Relaxed structures: P-3m1 La2O3(01-11) on P63mc CdS(10-10)

4 cells of La2O3(01-11) on 4 of CdS(10-10), with [2-1-10] along [1-21-3]; the film is strained by +4.1% and −1.3% in the plane and −1.1% along its normal. The learned potential PET-MAD placed the film on the substrate, for up to three pairs of terminations. DFT then relaxed up to 6 Å on each side of the interface, with the rest of the substrate held and the rest of the film rigid, and the same atoms of each slab alone.

The interface (48 Cd, 56 La, 84 O and 48 S atoms), relaxed in r2SCAN+rVV10:
236
Lattice="4.1492 6.7608 0 -12.4477 6.7608 0 0 0 53.76" pbc="T T F"
S -6.224 4.019 6.68
S -2.075 4.019 6.68
S 2.075 4.019 6.68
S -6.224 10.78 6.68
Cd -10.37 6.305 7.432
Cd -6.221 6.305 7.432
Cd -2.071 6.305 7.432
Cd 2.078 6.305 7.432
Cd -4.149 3.365 7.921
Cd 0 3.365 7.921
Cd -8.298 10.125 7.921
Cd -4.149 10.125 7.921
S 0.002 0.775 8.069
S -8.297 7.536 8.069
S -4.147 7.536 8.069
S 0.002 7.536 8.069
S -4.149 4.176 10.386
S 0 4.176 10.386
S -8.298 10.937 10.386
S -4.149 10.937 10.386
Cd -8.298 6.713 10.489
Cd -4.149 6.713 10.489
Cd 0 6.713 10.489
Cd -8.298 13.474 10.489
Cd -6.224 3.383 11.613
Cd -2.075 3.383 11.613
Cd 2.075 3.383 11.613
S -10.373 7.603 11.613
S -6.224 7.603 11.613
S -2.075 7.603 11.613
S 2.075 7.603 11.613
Cd -6.224 10.144 11.613
S -6.224 4.223 14.008
S -2.075 4.223 14.008
S 2.075 4.223 14.008
Cd -10.373 6.763 14.008
Cd -6.224 6.763 14.008
Cd -2.075 6.763 14.008
Cd 2.075 6.763 14.008
S -6.224 10.983 14.008
S 0 0.842 15.206
Cd -4.149 3.383 15.206
Cd 0 3.383 15.206
S -8.299 7.603 15.206
S -4.149 7.603 15.206
S 0 7.603 15.206
Cd -8.299 10.144 15.206
Cd -4.149 10.144 15.206
Cd 0 0.003 17.601
S -4.149 4.223 17.601
S 0 4.223 17.601
Cd -8.299 6.763 17.601
Cd -4.149 6.763 17.601
Cd 0 6.763 17.601
S -8.299 10.983 17.601
S -4.149 10.983 17.601
Cd -6.224 3.383 18.799
Cd -2.075 3.383 18.799
Cd 2.075 3.383 18.799
S -10.373 7.603 18.799
S -6.224 7.603 18.799
S -2.075 7.603 18.799
S 2.075 7.603 18.799
Cd -6.224 10.144 18.799
S -6.224 4.223 21.195
S -2.075 4.223 21.195
S 2.075 4.223 21.195
Cd -10.373 6.763 21.195
Cd -6.224 6.763 21.195
Cd -2.075 6.763 21.195
Cd 2.075 6.763 21.195
S -6.224 10.983 21.195
S -8.31 7.602 22.347
S 0 7.651 22.299
Cd -4.137 10.09 22.33
S 0.009 0.799 22.442
Cd -4.126 3.416 22.39
Cd -0.023 3.355 22.413
S -4.143 7.576 22.368
Cd -8.318 10.158 22.378
Cd -8.429 6.488 24.608
S -3.958 4.332 24.745
Cd 0.146 6.912 24.694
S 0.164 4.335 24.777
Cd -3.998 6.889 24.829
S -4.161 10.714 24.843
Cd 4.031 6.688 24.886
S -8.489 10.858 24.856
Cd -6.385 9.737 25.426
Cd -5.984 3.296 25.736
S -6.331 7.333 25.699
Cd -10.519 9.514 25.674
S -2.053 1.166 25.864
S -1.882 7.532 26.004
Cd -1.904 3.748 26.122
S -10.359 7.048 26.075
O 1.41 2.827 27.814
O -5.984 4.103 27.756
O 3.477 6.044 28.078
O -4.075 7.625 28.188
O -1.757 3.898 28.332
La -0.504 1.557 28.418
La 1.474 5.096 28.448
La -5.958 6.382 28.505
La -3.93 9.866 28.557
O -6.667 9.314 28.902
La -4.183 3.029 28.979
O -8.609 5.749 28.997
La -2.182 6.571 28.988
O 0.31 7.278 29.031
La -9.224 8.345 28.982
La -7.204 11.721 29.078
O -4.101 5.255 29.671
O -11.173 7.321 29.69
O -2.065 8.841 29.692
O -9.217 10.587 29.683
O -1.26 1.645 30.65
O 0.769 4.919 30.695
O -6.378 6.705 30.782
O -4.353 10.085 30.813
La -1.228 3.883 31.418
La -8.414 5.627 31.389
La 0.86 7.257 31.379
La -6.367 8.972 31.392
O -3.897 2.994 31.633
O -1.908 6.382 31.63
O -9.026 8.214 31.612
O -7.044 11.607 31.597
La -4.578 5.607 31.95
La -11.884 7.313 31.934
La -9.81 10.675 31.919
La -2.532 8.998 31.977
O 0.623 2.815 32.597
O -6.557 4.502 32.616
O 2.731 6.2 32.574
O -4.502 7.879 32.62
O -1.726 4.066 33.702
O -8.987 5.757 33.702
O 0.348 7.447 33.702
O -6.913 9.137 33.702
La -3.733 2.955 34.335
La -1.659 6.336 34.335
La -8.92 8.026 34.335
La -6.845 11.406 34.335
O -4.402 5.515 34.615
O -11.663 7.205 34.615
O -2.327 8.896 34.615
O -9.588 10.586 34.615
La 0.115 3.005 34.889
La -7.146 4.695 34.889
La 2.19 6.385 34.889
La -5.071 8.075 34.889
O -1.893 1.893 35.528
O 0.182 5.274 35.528
O -7.08 6.964 35.528
O -5.005 10.344 35.528
O -4.246 3.181 36.634
O -2.171 6.562 36.634
O -9.433 8.252 36.634
O -7.358 11.632 36.634
La -4.178 5.451 37.267
La -11.44 7.141 37.267
La -2.104 8.831 37.267
La -9.365 10.521 37.267
O 0.34 2.94 37.547
O -6.922 4.63 37.547
O 2.414 6.32 37.547
O -4.847 8.011 37.547
La -2.405 2.12 37.821
La -0.33 5.5 37.821
La -7.591 7.19 37.821
La -5.517 10.571 37.821
O -2.338 4.389 38.46
O -9.599 6.079 38.46
O -0.264 7.769 38.46
O -7.525 9.459 38.46
O -4.691 5.677 39.566
O -11.953 7.367 39.566
O -2.617 9.057 39.566
O -9.878 10.748 39.566
La 0.563 2.876 40.199
La -6.698 4.566 40.199
La 2.637 6.256 40.199
La -4.624 7.946 40.199
O -2.18 2.055 40.479
O -0.106 5.436 40.479
O -7.367 7.126 40.479
O -5.292 10.506 40.479
La -2.85 4.615 40.754
La -10.111 6.305 40.754
La -0.775 7.995 40.754
La -8.037 9.686 40.754
O -4.858 3.504 41.392
O -2.784 6.884 41.392
O -10.045 8.574 41.392
O -7.97 11.955 41.392
O 0.047 3.053 42.482
O -7.214 4.744 42.482
O 2.122 6.434 42.482
O -5.14 8.124 42.482
La -1.934 1.945 43.094
La 0.141 5.326 43.094
La -7.12 7.016 43.094
La -5.046 10.396 43.094
O -2.637 4.456 43.47
O -9.898 6.146 43.47
O -0.562 7.836 43.47
O -7.823 9.526 43.47
La -5.369 3.664 43.706
La -3.294 7.045 43.706
La -10.556 8.735 43.706
La -8.481 12.115 43.706
O -0.13 0.89 44.323
O 1.945 4.271 44.323
O -5.317 5.961 44.323
O -3.242 9.341 44.323
O -2.47 2.025 45.359
O -0.396 5.406 45.359
O -7.657 7.096 45.359
O -5.582 10.476 45.359
La -2.398 4.308 45.976
La -9.66 5.998 45.976
La -0.324 7.689 45.976
La -7.585 9.379 45.976
O -4.87 3.593 46.12
O -2.795 6.973 46.12
O -10.056 8.663 46.12
O -7.982 12.044 46.12
La -0.741 0.94 46.576
La 1.334 4.32 46.576
La -5.928 6.01 46.576
La -3.853 9.391 46.576
O -0.618 3.218 47.129
O -7.879 4.909 47.129
O 1.457 6.599 47.129
O -5.804 8.289 47.129

The strained slab of P-3m1 La2O3(01-11) alone (56 La and 84 O atoms), relaxed in r2SCAN+rVV10:
140
Lattice="4.1492 6.7608 0 -12.4477 6.7608 0 0 0 33.6" pbc="T T F"
O 1.39 2.584 7.178
O -5.872 4.272 7.178
O 3.465 5.965 7.178
O -3.798 7.653 7.179
La -0.553 1.481 7.752
La 1.521 4.863 7.753
La -5.742 6.55 7.753
La -3.667 9.931 7.752
O -1.591 3.916 8.189
O -8.849 5.606 8.189
O 0.484 7.293 8.189
O -6.775 8.988 8.189
La -4.081 3.178 8.325
La -2.006 6.558 8.326
La -9.266 8.25 8.326
La -7.192 11.63 8.326
O -4.005 5.458 8.955
O -11.264 7.15 8.955
O -1.929 8.838 8.955
O -9.19 10.531 8.955
O -1.177 1.542 10.005
O 0.897 4.923 10.005
O -6.364 6.614 10.005
O -4.288 9.994 10.005
La -1.128 3.835 10.628
La -8.389 5.525 10.628
La 0.947 7.215 10.628
La -6.314 8.906 10.628
O -3.858 3.039 10.854
O -1.786 6.419 10.854
O -9.045 8.111 10.854
O -6.97 11.491 10.854
La -4.546 5.562 11.23
La -11.807 7.252 11.23
La -2.471 8.942 11.23
La -9.733 10.633 11.23
O 0.735 2.755 11.865
O -6.526 4.446 11.865
O 2.809 6.136 11.865
O -4.452 7.827 11.865
O -1.655 4.01 12.957
O -8.916 5.7 12.957
O 0.42 7.39 12.957
O -6.841 9.08 12.957
La -3.662 2.899 13.59
La -1.587 6.279 13.59
La -8.848 7.969 13.59
La -6.774 11.35 13.59
O -4.33 5.459 13.87
O -11.591 7.149 13.87
O -2.255 8.839 13.87
O -9.517 10.529 13.87
La 0.187 2.948 14.144
La -7.074 4.638 14.144
La 2.262 6.328 14.144
La -5 8.018 14.144
O -1.821 1.837 14.783
O 0.253 5.217 14.783
O -7.008 6.907 14.783
O -4.933 10.287 14.783
O -4.174 3.125 15.889
O -2.1 6.505 15.889
O -9.361 8.195 15.889
O -7.286 11.576 15.889
La -4.107 5.394 16.522
La -11.368 7.084 16.522
La -2.032 8.775 16.522
La -9.293 10.465 16.522
O 0.411 2.884 16.802
O -6.85 4.574 16.802
O 2.486 6.264 16.802
O -4.775 7.954 16.802
La -2.333 2.063 17.076
La -0.258 5.443 17.076
La -7.52 7.133 17.076
La -5.445 10.514 17.076
O -2.266 4.332 17.715
O -9.528 6.022 17.715
O -0.192 7.712 17.715
O -7.453 9.403 17.715
O -4.62 5.62 18.821
O -11.881 7.31 18.821
O -2.545 9.001 18.821
O -9.806 10.691 18.821
La 0.634 2.819 19.454
La -6.627 4.509 19.454
La 2.709 6.199 19.454
La -4.552 7.89 19.454
O -2.109 1.998 19.734
O -0.034 5.379 19.734
O -7.295 7.069 19.734
O -5.221 10.45 19.734
La -2.778 4.558 20.009
La -10.039 6.249 20.009
La -0.704 7.939 20.009
La -7.965 9.629 20.009
O -4.786 3.447 20.647
O -2.712 6.827 20.647
O -9.973 8.518 20.647
O -7.898 11.898 20.647
O 0.119 2.997 21.737
O -7.143 4.687 21.737
O 2.193 6.377 21.737
O -5.068 8.067 21.737
La -1.862 1.889 22.349
La 0.212 5.269 22.349
La -7.049 6.959 22.349
La -4.974 10.34 22.349
O -2.565 4.399 22.725
O -9.826 6.089 22.725
O -0.49 7.779 22.725
O -7.752 9.47 22.725
La -5.297 3.608 22.961
La -3.223 6.988 22.961
La -10.484 8.678 22.961
La -8.409 12.059 22.961
O -0.058 0.834 23.578
O 2.016 4.214 23.578
O -5.245 5.904 23.578
O -3.17 9.285 23.578
O -2.398 1.968 24.614
O -0.324 5.349 24.614
O -7.585 7.039 24.614
O -5.51 10.419 24.614
La -2.327 4.252 25.231
La -9.588 5.942 25.231
La -0.252 7.632 25.231
La -7.513 9.322 25.231
O -4.798 3.536 25.375
O -2.724 6.917 25.375
O -9.985 8.607 25.375
O -7.91 11.987 25.375
La -0.669 0.883 25.831
La 1.405 4.263 25.831
La -5.856 5.954 25.831
La -3.781 9.334 25.831
O -0.546 3.162 26.384
O -7.807 4.852 26.384
O 1.528 6.542 26.384
O -5.733 8.232 26.384
